Relaxed point defects in Hf3ZrC2 (R-3m)

Each is one defect in a periodic cell, named by the atoms that it adds and removes. Nearby atoms may have rearranged, and its site needn't be the most stable one. Unless it was free, the lattice is the bulk crystal's, which may come from another functional.

I in place of one C atom (C15Hf24IZr8), relaxed in r2SCAN:
48
Lattice="0 7.6133 5.2797 6.5933 -3.8066 5.2797 6.5933 3.8066 -5.2797" pbc="T T T"
Hf 1.967 1.136 -1.409
Hf 11.22 1.136 -1.409
Hf 6.593 9.149 -1.409
Zr 6.593 3.807 -1.299
Hf 4.965 0.963 -1.212
Hf 8.221 0.963 -1.212
Hf 3.316 3.819 -1.212
Hf 9.87 3.819 -1.212
Hf 4.945 6.639 -1.212
Hf 8.242 6.639 -1.212
I 0 0 0
C 3.342 0 0
C 6.593 0 0
C 9.845 0 0
C 1.671 2.894 0
C 4.968 2.868 0.032
C 8.218 2.868 0.032
C 3.297 5.71 0
C 6.593 5.683 0.032
C 4.922 8.526 0
Zr 3.316 1.915 1.311
Hf 6.593 1.93 1.252
Zr 9.87 1.915 1.311
Hf 4.968 4.745 1.252
Hf 8.218 4.745 1.252
Zr 6.593 7.591 1.311
Zr 6.593 0.022 3.968
Hf 4.968 2.868 4.028
Hf 8.218 2.868 4.028
Zr 3.316 5.699 3.968
Hf 6.593 5.683 4.028
Zr 9.87 5.699 3.968
C 6.593 1.93 5.247
C 4.968 4.745 5.247
C 8.218 4.745 5.247
C 4.922 -0.913 5.28
C 3.297 1.903 5.28
C 1.671 4.719 5.28
Hf 4.945 0.975 6.492
Hf 8.242 0.975 6.492
Hf 3.316 3.795 6.492
Hf 9.87 3.795 6.492
Hf 4.965 6.65 6.492
Hf 8.221 6.65 6.492
Zr 6.593 3.807 6.579
Hf 6.593 -1.535 6.688
Hf 1.967 6.478 6.688
Hf 11.22 6.478 6.688
